Relaxed point defects in Be2SiSnP4 (I-4)

Each is one defect in a periodic cell, named by the atoms that it adds and removes. Nearby atoms may have rearranged, and its site needn't be the most stable one. Unless it was free, the lattice is the bulk crystal's, which may come from another functional.

One interstitial H atom (Be10HP20Si5Sn5), relaxed in r2SCAN+rVV10 with the lattice free:
41
Lattice="-2.5954 -7.898 5.2506 7.8966 -2.6713 5.2479 2.5797 7.924 5.2816" pbc="T T T"
Si 2.63 -0.019 2.603
Be -0.285 -2.268 2.903
P 3.824 1.455 3.838
P 1.43 -1.467 3.882
P 1.417 3.792 3.879
Be -2.578 -7.876 5.241
Sn 0.05 -5.261 5.236
Sn 5.26 -0.031 5.238
Be 2.58 2.558 5.203
Be 2.628 -2.652 5.256
P 3.988 3.584 6.455
P -1.434 -6.694 6.64
P 6.706 -3.79 6.625
P 3.746 -1.416 6.648
P 1.497 -3.831 6.662
P 6.782 1.36 6.652
P 1.457 1.468 6.687
H 3.285 4.421 7.387
Be 2.647 -5.273 7.873
Si 0.006 -2.624 7.887
Si 5.234 -2.613 7.874
Be 7.913 -0.055 7.888
Be 2.608 0.016 7.889
Si 5.349 2.526 7.933
P 6.457 -6.44 9.141
P 4.088 -4.138 9.099
P 6.452 -1.155 9.12
P 1.177 -1.126 9.126
P 4.045 1.13 9.141
P 6.426 4.116 9.136
Sn 2.702 -2.58 10.44
Be 5.273 -5.273 10.53
Sn 7.88 -2.639 10.524
Be 5.255 -0.008 10.533
Sn 7.87 2.615 10.515
P 6.413 -4.083 11.926
P 4.116 -1.208 11.941
P 6.379 1.212 11.927
Si 7.864 0.01 13.142
Be 5.268 -2.649 13.157
P 6.689 -1.487 14.38
